Relaxed structures from a DFT study of the reaction H2* → 2 H* on Ir(111) precovered with 9.7 O per nm²

They can include metastable forms and reference structures, such as a clean host or a free molecule. Learned potentials proposed many of the starting structures, and made any amorphous part.

A slab (Ir96O10), relaxed in rev-vdW-DF2 with the first 64 atoms held:
106
Lattice="10.9144 0 0 -5.4572 9.4522 0 0 0 27.5" pbc="T T F"
Ir 1.364 0.788 6
Ir 4.093 0.788 6
Ir 6.822 0.788 6
Ir 9.55 0.788 6
Ir 0 3.151 6
Ir 2.729 3.151 6
Ir 5.457 3.151 6
Ir 8.186 3.151 6
Ir -1.364 5.514 6
Ir 1.364 5.514 6
Ir 4.093 5.514 6
Ir 6.822 5.514 6
Ir -2.729 7.877 6
Ir 0 7.877 6
Ir 2.729 7.877 6
Ir 5.457 7.877 6
Ir 0 0 8.228
Ir 2.729 0 8.228
Ir 5.457 0 8.228
Ir 8.186 0 8.228
Ir -1.364 2.363 8.228
Ir 1.364 2.363 8.228
Ir 4.093 2.363 8.228
Ir 6.822 2.363 8.228
Ir -2.729 4.726 8.228
Ir 0 4.726 8.228
Ir 2.729 4.726 8.228
Ir 5.457 4.726 8.228
Ir -4.093 7.089 8.228
Ir -1.364 7.089 8.228
Ir 1.364 7.089 8.228
Ir 4.093 7.089 8.228
Ir 0 1.575 10.456
Ir 2.729 1.575 10.456
Ir 5.457 1.575 10.456
Ir 8.186 1.575 10.456
Ir -1.364 3.938 10.456
Ir 1.364 3.938 10.456
Ir 4.093 3.938 10.456
Ir 6.822 3.938 10.456
Ir -2.729 6.301 10.456
Ir 0 6.301 10.456
Ir 2.729 6.301 10.456
Ir 5.457 6.301 10.456
Ir -4.093 8.665 10.456
Ir -1.364 8.665 10.456
Ir 1.364 8.665 10.456
Ir 4.093 8.665 10.456
Ir 1.364 0.788 12.684
Ir 4.093 0.788 12.684
Ir 6.822 0.788 12.684
Ir 9.55 0.788 12.684
Ir 0 3.151 12.684
Ir 2.729 3.151 12.684
Ir 5.457 3.151 12.684
Ir 8.186 3.151 12.684
Ir -1.364 5.514 12.684
Ir 1.364 5.514 12.684
Ir 4.093 5.514 12.684
Ir 6.822 5.514 12.684
Ir -2.729 7.877 12.684
Ir 0 7.877 12.684
Ir 2.729 7.877 12.684
Ir 5.457 7.877 12.684
Ir 0.021 0.012 14.912
Ir 2.712 0.012 14.909
Ir 8.205 0.009 14.914
Ir -1.362 2.366 14.861
Ir 4.094 2.383 14.882
Ir 6.821 2.352 14.91
Ir -2.711 4.74 14.919
Ir -0.009 4.702 14.923
Ir 2.712 4.713 14.887
Ir 5.463 4.721 14.939
Ir -1.364 7.088 14.916
Ir 1.377 7.081 14.878
Ir 4.09 7.084 14.931
Ir 6.808 7.081 14.889
Ir -0.013 9.439 14.881
Ir 1.366 2.358 14.952
Ir 5.481 1.546 17.09
Ir 6.778 3.824 17.14
Ir 0.001 6.351 17.097
Ir 1.362 8.66 17.056
Ir 0.021 1.542 17.208
Ir 2.729 1.526 17.179
Ir 8.121 1.52 17.187
Ir 4.13 3.905 17.167
Ir -1.384 3.957 17.2
Ir -2.616 6.308 17.171
Ir 5.457 6.319 17.183
Ir 2.682 6.371 17.17
Ir -1.276 8.637 17.158
Ir -4.058 8.727 17.18
Ir 4.021 8.654 17.151
Ir 1.353 3.973 17.251
O 6.885 5.46 18.348
O 4.198 0.774 18.444
O 2.781 3.109 18.447
O 4.057 5.51 18.428
O 5.446 7.926 18.419
O 9.5 0.749 18.451
O -0.037 3.131 18.473
O 8.13 3.108 18.463
O 1.29 5.639 18.476
O -2.655 7.886 18.459
